Relaxed structures from a DFT study of a free-standing 3 nm thick (100) film of NiAl (Pm-3m); 21 atomic layers, both faces Al-terminated

They can include metastable forms, forms that only their symmetry keeps from distorting, and reference structures, such as a clean host or a free molecule. Many lattices were held, and may come from another functional.

A film (11 Al and 10 Ni atoms), relaxed in PBEsol:
21
Lattice="2.8616 0 0 0 2.8616 0 0 0 43.6" pbc="T T F"
Al 1.452 1.436 7.489
Ni 0.019 0.005 8.828
Al 1.443 1.436 10.316
Ni 0.007 0.007 11.763
Al 1.438 1.439 13.192
Ni 0.005 0.007 14.619
Al 1.432 1.435 16.063
Ni 2.858 0 17.5
Al 1.424 1.429 18.934
Ni 2.852 2.858 20.374
Al 1.418 1.427 21.804
Ni 2.844 2.861 23.236
Al 1.41 1.434 24.675
Ni 2.841 0.007 26.108
Al 1.412 1.44 27.541
Ni 2.847 0.013 28.982
Al 1.419 1.447 30.407
Ni 2.852 0.018 31.831
Al 1.423 1.452 33.276
Ni 2.857 0.024 34.761
Al 1.427 1.455 36.098

A film (11 Al and 10 Ni atoms), relaxed in PBEsol:
21
Lattice="2.8616 0 0 0 2.8616 0 0 0 43.6" pbc="T T F"
Al 1.431 1.431 7.533
Ni 0 0 8.87
Al 1.431 1.431 10.353
Ni 0 0 11.799
Al 1.431 1.431 13.218
Ni 0 0 14.638
Al 1.431 1.431 16.077
Ni 0 0 17.508
Al 1.431 1.431 18.938
Ni 0 0 20.373
Al 1.431 1.431 21.8
Ni 0 0 23.227
Al 1.431 1.431 24.662
Ni 0 0 26.092
Al 1.431 1.431 27.523
Ni 0 0 28.962
Al 1.431 1.431 30.382
Ni 0 0 31.801
Al 1.431 1.431 33.247
Ni 0 0 34.73
Al 1.431 1.431 36.067

A film (11 Al and 10 Ni atoms), relaxed in r2SCAN:
21
Lattice="2.8616 0 0 0 2.8616 0 0 0 43.6" pbc="T T F"
Al 1.431 1.431 7.536
Ni 0 0 8.861
Al 1.431 1.431 10.353
Ni 0 0 11.797
Al 1.431 1.431 13.219
Ni 0 0 14.639
Al 1.431 1.431 16.079
Ni 0 0 17.508
Al 1.431 1.431 18.937
Ni 0 0 20.374
Al 1.431 1.431 21.8
Ni 0 0 23.226
Al 1.431 1.431 24.663
Ni 0 0 26.092
Al 1.431 1.431 27.521
Ni 0 0 28.961
Al 1.431 1.431 30.381
Ni 0 0 31.803
Al 1.431 1.431 33.247
Ni 0 0 34.739
Al 1.431 1.431 36.064
